Relaxed crystal structures

PrHg (Pm-3m), relaxed in PBE:
{"group": "Pm-3m", "cell": {"a": 3.867}, "sites": [["Pr", "1a", 0, 0, 0], ["Hg", "1b", 0.5, 0.5, 0.5]]}

CsHg (P-1), relaxed in PBE:
{"group": "P-1", "cell": {"a": 7.532, "b": 7.808, "c": 7.837, "alpha": 107.6, "beta": 104.37, "gamma": 92.95}, "sites": [["Hg", "2i", 0.1816, 0.1071, 0.2944], ["Hg", "2i", 0.8617, 0.2429, 0.0513], ["Cs", "2i", 0.2422, 0.6597, 0.4458], ["Cs", "2i", 0.6912, 0.7869, 0.1274]]}

PtHg4 (Im-3m), relaxed in PBE:
{"group": "Im-3m", "cell": {"a": 6.364}, "sites": [["Pt", "2a", 0, 0, 0], ["Hg", "8c", 0.25, 0.25, 0.25]]}

BaHgSn (P63/mmc), relaxed in PBE:
{"group": "P6_3/mmc", "cell": {"a": 5.002, "c": 9.667}, "sites": [["Ba", "2a", 0, 0, 0], ["Hg", "2c", "1/3", "2/3", 0.25], ["Sn", "2d", "1/3", "2/3", 0.75]]}

Cs2PtHg (Fm-3m), relaxed in PBE:
{"group": "Fm-3m", "cell": {"a": 8.571}, "sites": [["Pt", "4a", 0, 0, 0], ["Hg", "4b", 0.5, 0.5, 0.5], ["Cs", "8c", 0.25, 0.25, 0.25]]}

CsHgBi (Cmcm), relaxed in PBE:
{"group": "Cmcm", "cell": {"a": 8.014, "b": 9.591, "c": 7.868}, "sites": [["Hg", "4a", 0, 0, 0], ["Bi", "4c", 0, 0.2112, 0.25], ["Cs", "4c", 0, 0.6414, 0.25]]}

Cs2PtHg (P-3m1), relaxed in PBE:
{"group": "P-3m1", "cell": {"a": 6.053, "c": 5.388}, "sites": [["Pt", "1a", 0, 0, 0], ["Hg", "1b", 0, 0, 0.5], ["Cs", "2d", "1/3", "2/3", 0.189]]}

CsAuHg (Cmcm), relaxed in PBE:
{"group": "Cmcm", "cell": {"a": 6.924, "b": 9.776, "c": 7.181}, "sites": [["Hg", "4a", 0, 0, 0], ["Au", "4c", 0, 0.2501, 0.25], ["Cs", "4c", 0, 0.6378, 0.25]]}

Na3Hg2 (P42/mnm), relaxed in PBE:
{"group": "P4_2/mnm", "cell": {"a": 9.114, "c": 6.852}, "sites": [["Hg", "8j", 0.1676, 0.1676, 0.2361], ["Na", "4g", 0.1348, 0.8652, 0], ["Na", "4f", 0.3745, 0.3745, 0], ["Na", "4c", 0, 0.5, 0]]}

Na3Hg2 (P42/mnm), no spin, relaxed in PBE:
{"group": "P4_2/mnm", "cell": {"a": 8.612, "c": 7.779}, "sites": [["Hg", "8j", 0.1272, 0.1272, 0.1944], ["Na", "4g", 0.2017, 0.7983, 0], ["Na", "4f", 0.3587, 0.3587, 0], ["Na", "4d", 0, 0.5, 0.25]]}

CsHgBi (P3121), relaxed in PBE:
{"group": "P3_121", "cell": {"a": 7.773, "c": 8.828}, "sites": [["Hg", "3a", 0.8417, 0, "1/3"], ["Bi", "3b", 0.3569, 0, "5/6"], ["Cs", "3a", 0.3654, 0, "1/3"]]}

CsHgBi (I-4m2), no spin, relaxed in PBE:
{"group": "I-4m2", "cell": {"a": 13.018, "c": 8.128}, "sites": [["Hg", "8g", 0.1479, 0.1479, 0], ["Bi", "8i", 0.2964, 0, 0.091], ["Cs", "8i", 0.2895, 0, 0.5746]]}

Ca3Hg (Pnma), relaxed in PBE:
{"group": "Pnma", "cell": {"a": 8.122, "b": 10.233, "c": 6.845}, "sites": [["Ca", "4c", 0.0302, 0.25, 0.871], ["Ca", "8d", 0.1783, 0.0589, 0.3442], ["Hg", "4c", 0.8815, 0.25, 0.4418]]}

Cs2Hg3Sn2 (I213), relaxed in PBE:
{"group": "I2_13", "cell": {"a": 10.837}, "sites": [["Sn", "8a", 0.9904, 0.9904, 0.9904], ["Cs", "8a", 0.2736, 0.2736, 0.2736], ["Hg", "12b", 0.0054, 0, 0.25]]}
